Relaxed structures: Y on AlSb(001)

The contact is strained to fit the semiconductor's face, in one or more orientations, and the learned potential PET-MAD chose the terminations. DFT then relaxed each cell, with the semiconductor's middle held.

A periodic cell with two interfaces (Al24Sb28Y24), relaxed in r2SCAN:
76
Lattice="4.3701 4.3701 0 -8.7402 4.3701 0 0.5303 -3.6984 38.5814" pbc="T T T"
Al -2.185 2.185 0.772
Al 2.185 2.185 0.772
Al -2.185 6.555 0.772
Sb -6.555 4.37 2.318
Sb -2.185 4.37 2.318
Sb 2.185 4.37 2.318
Al 0 0 3.863
Al -4.37 4.37 3.863
Al 0 4.37 3.863
Sb -4.37 2.185 5.408
Sb 0 2.185 5.408
Sb -4.37 6.555 5.408
Al -2.204 2.182 6.929
Al 2.202 2.174 6.962
Al -2.193 6.68 6.97
Sb -2.096 4.4 8.415
Sb 2.448 4.357 8.53
Sb -6.366 4.481 8.592
Al 0.169 3.596 9.857
Al 0.326 1.047 10.246
Y -2.779 2.147 10.542
Al -3.804 5.165 10.461
Y -6.417 3.597 11.512
Y 3.153 3.103 11.611
Sb -1.072 5.166 11.753
Y 0.101 2.494 12.878
Y -3.343 4.154 13.354
Sb -2.478 1.071 13.51
Sb -6.109 5.322 14.12
Sb -8.062 2.897 14.208
Y -5.202 1.533 14.99
Y 2.173 3.542 15.83
Y -1.722 2.661 16.309
Y -3.95 5.419 16.734
Y 1.274 0.14 16.894
Y -4.762 2.414 18.22
Y 0.504 3.623 18.785
Y -1.076 0.764 19.391
Y -2.538 4.248 19.596
Y 2.804 1.39 19.673
Sb -7.474 2.918 19.769
Y -5.07 2.229 21.78
Y 1.715 3.711 22.13
Y -1.539 2.846 22.319
Y 0.718 0.259 22.483
Y -4.041 5.556 22.476
Sb -3.74 3.026 24.563
Sb 0.457 2.785 24.821
Al 0.581 -1.439 25.03
Y -5.896 0.84 25.19
Y -1.72 0.643 25.336
Y 2.772 0.723 25.406
Al -0.643 -1.409 27.434
Al -6.89 2.829 27.358
Y 0.568 2.887 27.882
Sb -6.02 0.555 28.418
Sb -1.724 0.856 28.481
Sb 2.709 0.672 28.613
Al -3.756 5.05 30.031
Al 0.43 0.561 30.101
Al -3.918 0.751 30.131
Sb 0.535 -1.569 31.648
Sb 0.527 2.846 31.598
Sb -3.845 2.906 31.643
Al -1.655 -1.513 33.174
Al -6.025 2.857 33.174
Al -1.655 2.857 33.174
Sb -6.025 0.672 34.719
Sb -1.655 0.672 34.719
Sb 2.715 0.672 34.719
Al -3.84 0.672 36.264
Al 0.53 0.672 36.264
Al -3.84 5.042 36.264
Sb 0.53 -1.513 37.809
Sb -3.84 2.857 37.809
Sb 0.53 2.857 37.809
